Relaxed structures: F-43m AlAs(110) on P4mm BaTiO3(110)

3 cells of AlAs(110) on 3 of BaTiO3(110), with [1-1-2] along [1-11]; the film is strained by +0.8% and −0.8% in the plane and −0.1% along its normal. The learned potential PET-MAD placed the film on the substrate, for up to three pairs of terminations. DFT then relaxed up to 6 Å on each side of the interface, with the rest of the substrate held and the rest of the film rigid, and the same atoms of each slab alone.

The interface (27 Al, 27 As, 21 Ba, 63 O and 21 Ti atoms), relaxed in r2SCAN+rVV10:
159
Lattice="4.0379 5.6231 0 -8.0758 5.6231 0 0 0 50.4" pbc="T T F"
O -6.103 7.019 6.638
O -2.065 7.019 6.638
O 1.973 7.019 6.638
Ba -4.04 5.618 7.659
Ba -0.002 5.618 7.659
Ba -4.04 11.241 7.659
O -4.111 2.929 7.821
O -0.074 2.929 7.821
O -4.111 8.552 7.821
Ti -1.979 2.592 7.902
Ti -6.017 8.215 7.902
Ti -1.979 8.215 7.902
O -6.12 4.353 9.145
O -2.082 4.353 9.145
O 1.956 4.353 9.145
O -2.053 1.456 9.309
O -6.091 7.079 9.309
O -2.053 7.079 9.309
Ti -5.972 5.542 10.615
Ti -1.935 5.542 10.615
Ti 2.103 5.542 10.615
O -4.129 5.612 10.612
O -0.091 5.612 10.612
O 3.947 5.612 10.612
Ba 0.016 2.79 10.658
Ba -4.022 8.413 10.658
Ba 0.016 8.413 10.658
O -2.063 4.217 12.04
O 1.974 4.217 12.04
O -6.101 7.029 12.04
O -2.063 7.029 12.04
O 1.974 7.029 12.04
O -2.063 9.841 12.04
Ti -1.951 2.812 13.446
O -0.085 2.812 13.446
Ba -8.063 5.623 13.446
Ba -4.025 5.623 13.446
Ba 0.013 5.623 13.446
Ti -5.989 8.435 13.446
O -4.123 8.435 13.446
Ti -1.951 8.435 13.446
O -0.085 8.435 13.446
O -2.063 4.217 14.852
O 1.974 4.217 14.852
O -6.101 7.029 14.852
O -2.063 7.029 14.852
O 1.974 7.029 14.852
O -2.063 9.841 14.852
Ba -4.025 2.812 16.258
Ba 0.013 2.812 16.258
Ti -5.989 5.623 16.258
O -4.123 5.623 16.258
Ti -1.951 5.623 16.258
O -0.085 5.623 16.258
Ti 2.087 5.623 16.258
O 3.953 5.623 16.258
Ba -4.025 8.435 16.258
O -2.063 4.217 17.663
O 1.974 4.217 17.663
O -6.101 7.029 17.663
O -2.063 7.029 17.663
O 1.974 7.029 17.663
O -2.063 9.841 17.663
Ti -1.951 2.812 19.069
O -0.085 2.812 19.069
Ba -8.063 5.623 19.069
Ba -4.025 5.623 19.069
Ba 0.013 5.623 19.069
Ti -5.989 8.435 19.069
O -4.123 8.435 19.069
Ti -1.951 8.435 19.069
O -0.085 8.435 19.069
O -2.053 4.174 20.521
O 1.967 4.247 20.5
O -2.053 6.989 20.459
O 1.953 7.025 20.499
O -6.11 7.072 20.48
O -2.078 9.824 20.48
Ba 0.081 2.826 21.847
Ti 2.084 5.643 21.799
O -4.149 5.586 21.902
Ti -1.939 5.627 21.897
O -0.073 5.61 21.939
O 3.916 5.661 21.85
Ba -4.043 8.408 21.87
Ba -0.044 8.442 21.9
Ti -5.983 5.599 21.951
O -2.13 7.037 23.148
O -2.001 1.437 23.328
O -2.185 9.89 23.298
O -2.135 4.347 23.445
O 2.042 4.27 23.364
O -6.103 7 23.367
Ti -1.797 2.836 24.497
O 0.016 2.94 24.616
Ba -8.027 5.669 24.605
O -4.13 8.303 24.616
O -0.319 8.404 24.576
Ti 2.14 3.016 24.718
Ti -2.099 8.128 24.688
Ba -4.293 5.428 24.88
Ba 0.195 5.761 24.972
O -2.267 6.59 25.759
O -2.232 2.23 26.141
O 2.465 4.18 26.166
As -2.227 9.163 27.36
As 0.618 1.232 27.469
Al -2.323 6.731 27.57
Al -4.508 10.147 27.6
Al -1.395 2.594 27.669
As -0.76 4.926 27.818
Al -4.839 3.788 29.403
As -4.075 6.114 29.35
Al -6.223 7.315 29.513
As -2.91 2.228 29.551
As 2.478 4.058 29.677
Al 0.518 5.49 29.719
As 0.512 1.311 31.535
Al -1.523 2.713 31.524
Al -2.857 6.511 31.485
As -2.104 8.86 31.464
As -0.889 5.064 31.635
Al -4.148 10.2 31.564
As -2.838 2.269 33.534
Al -4.859 3.665 33.535
As 2.546 4.143 33.534
Al 0.525 5.54 33.535
As -4.184 6.018 33.534
Al -6.205 7.414 33.535
As 0.526 1.332 35.537
Al -1.494 2.728 35.538
As -0.819 5.08 35.537
Al -2.84 6.477 35.538
As -2.165 8.829 35.537
Al -4.186 10.226 35.538
As -2.838 2.269 37.539
Al -4.859 3.665 37.54
As 2.546 4.143 37.539
Al 0.525 5.54 37.54
As -4.184 6.018 37.539
Al -6.205 7.414 37.54
Al -1.478 2.733 39.52
Al -2.824 6.482 39.52
Al -4.17 10.23 39.52
As 0.553 1.341 39.56
As -0.793 5.089 39.56
As -2.139 8.838 39.56
As -2.849 2.272 41.519
As 2.534 4.147 41.519
As -4.195 6.021 41.519
Al -4.876 3.667 41.635
Al 0.508 5.541 41.635
Al -6.222 7.416 41.635
Al -1.088 2.873 43.068
Al -2.434 6.622 43.068
Al -3.78 10.371 43.068
As 0.68 1.392 43.752
As -0.666 5.141 43.752
As -2.012 8.889 43.752

The strained slab of F-43m AlAs(110) alone (27 Al and 27 As atoms), relaxed in r2SCAN+rVV10:
54
Lattice="4.0379 5.6231 0 -8.0758 5.6231 0 0 0 30.24" pbc="T T F"
As 0.645 1.368 6.907
As -0.7 5.118 6.909
As -2.046 8.868 6.907
Al -1.126 2.853 7.588
Al -2.473 6.602 7.592
Al -3.82 10.35 7.59
Al -4.909 3.641 9.023
Al 0.474 5.514 9.024
Al -6.256 7.389 9.023
As -2.886 2.244 9.133
As 2.497 4.117 9.135
As -4.233 5.992 9.135
As 0.509 1.318 11.096
Al -1.521 2.711 11.135
As -0.836 5.067 11.097
Al -2.868 6.46 11.135
As -2.182 8.816 11.097
Al -4.214 10.209 11.134
As -2.881 2.251 13.115
Al -4.901 3.647 13.116
As 2.503 4.125 13.115
Al 0.483 5.521 13.116
As -4.227 5.999 13.115
Al -6.247 7.396 13.116
As 0.484 1.313 15.118
Al -1.536 2.71 15.118
As -0.862 5.062 15.118
Al -2.882 6.459 15.118
As -2.208 8.811 15.118
Al -4.228 10.207 15.118
As -2.881 2.251 17.12
Al -4.901 3.647 17.121
As 2.503 4.125 17.12
Al 0.483 5.521 17.121
As -4.227 5.999 17.12
Al -6.247 7.396 17.121
As 0.51 1.322 19.14
Al -1.521 2.715 19.101
As -0.836 5.071 19.14
Al -2.867 6.464 19.101
As -2.182 8.82 19.14
Al -4.213 10.212 19.101
As -2.892 2.254 21.1
As 2.492 4.128 21.1
As -4.238 6.003 21.1
Al -4.919 3.649 21.215
Al 0.465 5.523 21.215
Al -6.264 7.398 21.215
Al -1.13 2.855 22.649
Al -2.476 6.604 22.649
Al -3.822 10.353 22.649
As 0.637 1.374 23.333
As -0.709 5.122 23.333
As -2.055 8.871 23.333
